Relaxed point defects in TiSi2 (Cmcm)

Each is one defect in a periodic cell, named by the atoms that it adds and removes. Nearby atoms may have rearranged, and its site needn't be the most stable one. Unless it was free, the lattice is the bulk crystal's, which may come from another functional.

Ir in place of one Ti atom (IrSi48Ti23), relaxed in PBEsol:
72
Lattice="10.5434 0 0 -5.2717 6.6678 -7.1181 5.2717 6.6678 7.1181" pbc="T T T"
Si 0 5.858 -6.228
Si 0 7.46 -4.455
Si 3.584 7.476 -4.498
Si 6.96 7.476 -4.498
Ti -1.764 5.292 -4.449
Ti 1.764 5.292 -4.449
Ti 5.272 5.263 -4.428
Si -1.762 3.327 -2.672
Si 1.762 3.327 -2.672
Si 5.272 3.326 -2.679
Si 0 5.862 -2.678
Si 3.524 5.883 -2.677
Si 7.019 5.883 -2.677
Ti -1.768 8.014 -2.686
Ti 1.768 8.014 -2.686
Si 0 9.993 -2.659
Si 3.51 9.995 -2.667
Si 7.033 9.995 -2.667
Ti 5.272 8.027 -2.63
Si 0 3.393 -0.957
Si 3.521 3.308 -0.894
Si 7.023 3.308 -0.894
Ti 1.762 5.301 -0.898
Ti 5.272 5.291 -0.895
Ti 8.781 5.301 -0.898
Si 0 7.462 -0.897
Si 3.514 7.461 -0.887
Si 7.029 7.461 -0.887
Si 1.758 9.974 -0.883
Si 5.272 9.996 -0.894
Si 8.785 9.974 -0.883
Ti 0 11.93 -0.911
Ti 3.508 11.96 -0.889
Ti 7.035 11.96 -0.889
Si 1.688 0.808 -0.841
Si 8.855 0.808 -0.841
Ti 3.529 1.349 0.89
Ti 7.015 1.349 0.89
Ir 10.543 1.829 0.89
Si 5.272 3.323 0.89
Si 1.823 3.419 0.89
Si 8.72 3.419 0.89
Si 3.521 5.861 0.89
Si 7.022 5.861 0.89
Si 10.543 5.851 0.89
Ti 1.755 8.012 0.89
Ti 5.272 8.026 0.89
Ti 8.788 8.012 0.89
Si 3.513 9.996 0.89
Si 7.03 9.996 0.89
Si 10.543 9.98 0.89
Si 1.739 12.482 0.89
Si 8.805 12.482 0.89
Si 3.521 3.308 2.674
Si 7.023 3.308 2.674
Si 10.543 3.393 2.737
Ti 5.272 5.291 2.675
Ti 8.781 5.301 2.677
Ti 12.306 5.301 2.677
Si 3.514 7.461 2.666
Si 7.029 7.461 2.666
Si 10.543 7.462 2.677
Si 5.272 9.996 2.674
Si 8.785 9.974 2.662
Si 12.302 9.974 2.662
Ti 5.272 8.027 4.41
Si 3.524 5.883 4.456
Si 7.019 5.883 4.456
Si 10.543 5.862 4.457
Ti 8.776 8.014 4.465
Ti 12.311 8.014 4.465
Si 10.543 7.46 6.235

Ir in place of one Si atom (IrSi47Ti24), relaxed in PBEsol:
72
Lattice="10.5434 0 0 -5.2717 6.6678 -7.1181 5.2717 6.6678 7.1181" pbc="T T T"
Si 0 5.861 -6.228
Si 3.519 7.381 -4.491
Si 7.024 7.381 -4.491
Si 0 7.467 -4.456
Ti -1.748 5.306 -4.44
Ti 1.748 5.306 -4.44
Ti 5.272 5.352 -4.267
Si -1.771 3.345 -2.672
Si 1.771 3.345 -2.672
Ti -1.765 8.029 -2.695
Ti 1.765 8.029 -2.695
Ti 5.272 8.027 -2.671
Si 0 10.004 -2.709
Si 3.501 10.013 -2.666
Si 7.042 10.013 -2.666
Si 5.272 3.336 -2.63
Si 0 5.902 -2.65
Si 3.48 5.875 -2.627
Si 7.063 5.875 -2.627
Ti 0 12.02 -1.072
Si 0 3.316 -0.896
Si 3.507 3.326 -0.876
Si 7.037 3.326 -0.876
Ti 1.743 5.31 -0.877
Ti 5.272 5.307 -0.867
Ti 8.801 5.31 -0.877
Si 3.51 7.496 -0.888
Si 7.034 7.496 -0.888
Si 0 7.575 -0.891
Si 1.711 9.993 -0.862
Si 5.272 9.996 -0.897
Si 8.832 9.993 -0.862
Ti 3.524 11.973 -0.898
Ti 7.019 11.973 -0.898
Ti 10.543 1.346 0.89
Ti 3.517 1.361 0.89
Ti 7.027 1.361 0.89
Si 1.746 3.332 0.89
Si 5.272 3.332 0.89
Si 8.797 3.332 0.89
Si 3.509 5.885 0.89
Si 7.034 5.885 0.89
Si 10.543 5.947 0.89
Ti 1.779 8.022 0.89
Ti 5.272 8.03 0.89
Ti 8.764 8.022 0.89
Si 3.511 10.009 0.89
Si 7.033 10.009 0.89
Ir 10.543 10.268 0.89
Si 1.644 12.303 0.89
Si 8.899 12.303 0.89
Ti 5.272 5.307 2.646
Si 8.832 9.993 2.641
Si 12.254 9.993 2.641
Si 3.507 3.326 2.655
Si 7.037 3.326 2.655
Si 10.543 3.316 2.676
Ti 8.801 5.31 2.656
Ti 12.286 5.31 2.656
Si 3.51 7.496 2.668
Si 7.034 7.496 2.668
Si 10.543 7.575 2.671
Si 5.272 9.996 2.677
Si 3.48 5.875 4.407
Si 7.063 5.875 4.407
Si 10.543 5.902 4.429
Ti 5.272 8.027 4.451
Ti 8.779 8.029 4.474
Ti 12.308 8.029 4.474
Si 10.543 7.467 6.235
Si 7.024 7.381 6.27
Si 14.063 7.381 6.27
